Relaxed crystal structures

Hf6Ni7Ga16 (Fm-3m), relaxed in r2SCAN:
{"group": "Fm-3m", "cell": {"a": 11.946}, "sites": [["Hf", "24e", 0.308, 0, 0], ["Ni", "4a", 0, 0, 0], ["Ni", "24d", 0, 0.25, 0.25], ["Ga", "32f", 0.1205, 0.1205, 0.1205], ["Ga", "32f", 0.3378, 0.3378, 0.3378]]}

Lu6Ir7Ga16 (Fm-3m), relaxed in r2SCAN:
{"group": "Fm-3m", "cell": {"a": 12.491}, "sites": [["Lu", "24e", 0.2871, 0, 0], ["Ir", "4a", 0, 0, 0], ["Ir", "24d", 0, 0.25, 0.25], ["Ga", "32f", 0.1223, 0.1223, 0.1223], ["Ga", "32f", 0.3372, 0.3372, 0.3372]]}

Lu6Os7Ga16 (Fm-3m), relaxed in r2SCAN:
{"group": "Fm-3m", "cell": {"a": 12.501}, "sites": [["Lu", "24e", 0.2793, 0, 0], ["Os", "4a", 0, 0, 0], ["Os", "24d", 0, 0.25, 0.25], ["Ga", "32f", 0.1244, 0.1244, 0.1244], ["Ga", "32f", 0.3411, 0.3411, 0.3411]]}

Lu6Os6Ga17 (Fm-3m), relaxed in r2SCAN:
{"group": "Fm-3m", "cell": {"a": 12.642}, "sites": [["Lu", "24e", 0.2334, 0, 0], ["Ga", "4a", 0, 0, 0], ["Os", "24d", 0, 0.25, 0.25], ["Ga", "32f", 0.1488, 0.1488, 0.1488], ["Ga", "32f", 0.3602, 0.3602, 0.3602]]}

Lu6Os6Ga16Si (Fm-3m), relaxed in r2SCAN:
{"group": "Fm-3m", "cell": {"a": 12.592}, "sites": [["Lu", "24e", 0.2227, 0, 0], ["Si", "4a", 0, 0, 0], ["Os", "24d", 0, 0.25, 0.25], ["Ga", "32f", 0.1544, 0.1544, 0.1544], ["Ga", "32f", 0.3673, 0.3673, 0.3673]]}

Sc6Os6Ga17 (Fm-3m), relaxed in r2SCAN:
{"group": "Fm-3m", "cell": {"a": 12.438}, "sites": [["Sc", "24e", 0.2282, 0, 0], ["Ga", "4a", 0, 0, 0], ["Os", "24d", 0, 0.25, 0.25], ["Ga", "32f", 0.1483, 0.1483, 0.1483], ["Ga", "32f", 0.3661, 0.3661, 0.3661]]}

Sc6Os6Ga16Sn (Fm-3m), relaxed in r2SCAN:
{"group": "Fm-3m", "cell": {"a": 12.485}, "sites": [["Sc", "24e", 0.2336, 0, 0], ["Sn", "4a", 0, 0, 0], ["Os", "24d", 0, 0.25, 0.25], ["Ga", "32f", 0.149, 0.149, 0.149], ["Ga", "32f", 0.3651, 0.3651, 0.3651]]}

Sc6Os6AuGa16 (Fm-3m), relaxed in r2SCAN:
{"group": "Fm-3m", "cell": {"a": 12.473}, "sites": [["Sc", "24e", 0.2423, 0, 0], ["Au", "4a", 0, 0, 0], ["Os", "24d", 0, 0.25, 0.25], ["Ga", "32f", 0.1434, 0.1434, 0.1434], ["Ga", "32f", 0.3592, 0.3592, 0.3592]]}

Sc6Os6Ga16Al (Fm-3m), relaxed in r2SCAN:
{"group": "Fm-3m", "cell": {"a": 12.465}, "sites": [["Sc", "24e", 0.2357, 0, 0], ["Al", "4a", 0, 0, 0], ["Os", "24d", 0, 0.25, 0.25], ["Ga", "32f", 0.1446, 0.1446, 0.1446], ["Ga", "32f", 0.3616, 0.3616, 0.3616]]}

Sc6Ru6Ga17 (Fm-3m), relaxed in r2SCAN:
{"group": "Fm-3m", "cell": {"a": 12.392}, "sites": [["Sc", "24e", 0.2275, 0, 0], ["Ga", "4a", 0, 0, 0], ["Ru", "24d", 0, 0.25, 0.25], ["Ga", "32f", 0.1491, 0.1491, 0.1491], ["Ga", "32f", 0.3689, 0.3689, 0.3689]]}

Sc6Os6InGa16 (Fm-3m), relaxed in r2SCAN:
{"group": "Fm-3m", "cell": {"a": 12.5}, "sites": [["Sc", "24e", 0.2399, 0, 0], ["In", "4a", 0, 0, 0], ["Os", "24d", 0, 0.25, 0.25], ["Ga", "32f", 0.1452, 0.1452, 0.1452], ["Ga", "32f", 0.3609, 0.3609, 0.3609]]}

Lu6Os6Ga16Si (Fm-3m), relaxed in MS2:
{"group": "Fm-3m", "cell": {"a": 12.52}, "sites": [["Lu", "24e", 0.2211, 0, 0], ["Si", "4a", 0, 0, 0], ["Os", "24d", 0, 0.25, 0.25], ["Ga", "32f", 0.1558, 0.1558, 0.1558], ["Ga", "32f", 0.3702, 0.3702, 0.3702]]}

Lu6Os6Ga16Si (R3m), relaxed in r2SCAN:
{"group": "R3m", "cell": {"a": 8.896, "c": 21.921}, "sites": [["Lu", "9b", 0.1509, 0.8491, 0.077], ["Lu", "9b", 0.8467, 0.1533, 0.9235], ["Os", "9b", 0.8401, 0.1599, 0.1667], ["Os", "9b", 0.1662, 0.8338, 0.3332], ["Ga", "3a", 0, 0, -0.0021], ["Si", "3a", 0, 0, 0.1541], ["Ga", "3a", 0, 0, 0.8484], ["Ga", "9b", 0.7966, 0.2034, 0.051], ["Ga", "9b", 0.1988, 0.8012, 0.9511], ["Ga", "3a", 0, 0, 0.3615], ["Ga", "3a", 0, 0, 0.6362], ["Ga", "9b", 0.5129, 0.4871, 0.1221], ["Ga", "9b", 0.4837, 0.5163, 0.8805]]}
